Relaxed structures from a DFT study of one Rh atom on free-standing monolayer h-BN with a divacancy

They can include metastable forms and reference structures, such as a clean host or a free molecule. Learned potentials proposed many of the starting structures, and made any amorphous part.

A slab (B35N35Rh, net moment 3 μB), relaxed in r2SCAN+rVV10:
71
Lattice="14.9964 0 0 -7.4982 12.9873 0 0 0 14" pbc="T T F"
N 1.871 6.138 6.441
N 4.376 6.133 6.441
B 3.12 6.851 6.443
B 3.155 2.548 6.54
B 5.641 2.528 6.536
N 0.639 3.988 6.522
N 3.14 3.983 6.463
N 5.637 3.969 6.491
B -0.622 4.685 6.547
B 1.885 4.7 6.466
B 4.388 4.695 6.457
B 6.887 4.685 6.513
N -0.634 6.131 6.51
N 6.88 6.129 6.501
B 5.625 6.846 6.481
B 8.128 6.847 6.536
B -1.883 6.853 6.543
B 0.614 6.853 6.477
N 0.605 8.296 6.496
N 3.107 8.287 6.47
N 5.614 8.285 6.518
B -0.644 9.019 6.539
B 1.856 9.013 6.502
B 4.354 8.999 6.519
B 9.373 0.349 6.633
B 4.364 0.374 6.624
B 6.869 0.359 6.589
N 1.913 1.838 6.635
N 4.389 1.812 6.563
N 6.884 1.802 6.571
N 9.385 1.794 6.641
B 8.139 2.518 6.589
B 0.66 2.557 6.646
N -1.854 3.938 6.617
N 8.136 3.962 6.56
N 10.637 3.953 6.624
B 9.388 4.678 6.579
B 11.889 4.668 6.604
N -3.125 6.123 6.572
N 9.377 6.126 6.559
B 10.622 6.852 6.571
N -4.392 8.307 6.583
N -1.895 8.301 6.552
N 8.117 8.296 6.56
B -3.143 9.028 6.586
B 6.86 8.998 6.574
B 9.352 9.033 6.594
N 4.338 10.428 6.593
N -5.666 10.5 6.649
N -3.155 10.476 6.622
N -0.649 10.463 6.569
N 1.85 10.453 6.553
B -1.895 11.189 6.602
B 0.606 11.18 6.574
B 3.101 11.17 6.606
N -1.89 12.631 6.603
N 0.615 12.621 6.598
B 10.646 2.505 6.672
B 13.162 2.469 6.725
N 6.847 10.442 6.656
B 5.57 11.15 6.726
B -4.4 11.207 6.675
B 8.065 11.186 6.729
N 3.115 12.609 6.666
N -4.404 12.65 6.72
B 11.884 0.33 6.787
N -0.543 1.824 6.81
N 11.893 1.778 6.755
B 1.874 0.423 6.857
N 5.561 12.538 6.942
Rh 14.898 0.052 7.559

A slab (B35N35Rh, net moment 3 μB), relaxed in r2SCAN+rVV10:
71
Lattice="14.9964 0 0 -7.4982 12.9873 0 0 0 14" pbc="T T F"
N 4.371 1.805 6.547
B 5.631 2.52 6.529
N 3.129 3.978 6.503
N 5.629 3.96 6.5
N 8.134 3.955 6.55
B 1.881 4.713 6.497
B 4.381 4.688 6.48
B 6.883 4.675 6.513
N 1.874 6.148 6.459
N 4.374 6.126 6.455
N 6.878 6.116 6.501
N -0.63 6.154 6.515
B 5.625 6.835 6.478
B 8.128 6.833 6.537
B -1.882 6.868 6.537
B 0.62 6.869 6.484
B 3.125 6.855 6.453
N -1.889 8.313 6.542
N 0.616 8.31 6.491
N 3.117 8.293 6.466
N 5.618 8.271 6.497
B -0.636 9.03 6.526
B 1.87 9.024 6.492
B 4.369 8.999 6.5
N -0.639 10.473 6.547
N 1.87 10.465 6.53
B 4.35 0.366 6.58
B 6.873 0.357 6.567
B 9.399 0.352 6.606
N 1.877 1.831 6.631
N 6.88 1.798 6.554
N 9.392 1.794 6.614
B 3.135 2.542 6.555
B 8.14 2.513 6.571
B 10.651 2.51 6.649
N -1.865 3.98 6.621
N 0.635 4.012 6.556
N 10.637 3.958 6.608
B -0.626 4.712 6.564
B 9.386 4.675 6.567
B 11.881 4.691 6.592
N -3.126 6.139 6.557
N 9.379 6.12 6.552
B 10.62 6.854 6.561
N -4.387 8.303 6.581
N 8.122 8.275 6.573
B -3.141 9.029 6.579
B 6.868 8.976 6.568
B 9.355 9.016 6.62
N 4.363 10.434 6.557
N -3.153 10.477 6.604
B -1.893 11.19 6.575
B 0.621 11.187 6.55
B 3.129 11.178 6.57
N -4.43 12.639 6.631
N -1.894 12.632 6.574
N 0.632 12.627 6.576
N 3.16 12.619 6.627
B 11.94 0.35 6.723
B 1.842 0.405 6.71
N 11.904 1.794 6.731
B 0.625 2.585 6.693
N 6.862 10.405 6.666
N -5.66 10.47 6.717
B 5.613 11.131 6.673
B -4.409 11.188 6.661
B 13.153 2.526 6.752
N 5.647 12.542 6.816
N -0.582 1.899 6.91
B 8.07 11.149 6.866
Rh 14.905 0.066 7.547

A slab (B35N35Rh, net moment 3 μB), relaxed in r2SCAN+rVV10:
71
Lattice="14.9964 0 0 -7.4982 12.9873 0 0 0 14" pbc="T T F"
B 6.871 0.36 6.549
N 6.881 1.801 6.54
B 5.635 2.525 6.53
N 3.134 3.98 6.512
N 5.632 3.966 6.503
N 8.134 3.961 6.536
B 1.883 4.707 6.509
B 4.383 4.692 6.489
B 6.884 4.683 6.51
N -3.125 6.133 6.549
N -0.631 6.143 6.518
N 1.873 6.143 6.473
N 4.375 6.131 6.467
N 6.878 6.125 6.502
N 9.378 6.126 6.539
B 5.625 6.844 6.489
B 8.128 6.843 6.529
B -1.881 6.861 6.533
B 0.618 6.861 6.491
B 3.123 6.854 6.465
B 10.621 6.855 6.549
N -1.89 8.307 6.534
N 0.612 8.303 6.492
N 3.113 8.292 6.472
N 5.617 8.282 6.511
B -0.638 9.025 6.52
B 1.864 9.019 6.491
B 4.363 9.002 6.507
N -0.642 10.468 6.534
N 1.862 10.46 6.518
B 0.615 11.184 6.533
N 0.624 12.626 6.549
B 4.359 0.37 6.589
B 9.384 0.353 6.577
N 1.894 1.83 6.645
N 4.38 1.809 6.558
N 9.387 1.796 6.586
B 3.143 2.543 6.565
B 8.138 2.518 6.551
B 10.645 2.511 6.623
N -1.861 3.962 6.603
N 0.637 3.999 6.558
N 10.635 3.958 6.586
B -0.624 4.699 6.559
B 9.386 4.68 6.551
B 11.884 4.682 6.578
N -4.388 8.306 6.563
N 8.121 8.288 6.557
B -3.14 9.028 6.564
B 6.866 8.992 6.564
B 9.356 9.026 6.589
N 4.352 10.434 6.556
N 6.86 10.431 6.644
N -3.15 10.476 6.59
B -4.399 11.197 6.647
B -1.891 11.19 6.564
B 3.116 11.176 6.558
N -1.89 12.632 6.564
N 3.135 12.616 6.603
B 11.907 0.345 6.708
N 11.893 1.79 6.702
B 13.152 2.501 6.708
B 0.642 2.568 6.671
N -5.659 10.485 6.659
B 5.594 11.146 6.67
N -4.412 12.643 6.66
B 1.859 0.403 6.778
N -0.571 1.862 6.828
B 8.078 11.175 6.776
N 5.599 12.549 6.828
Rh 14.875 0.069 7.535
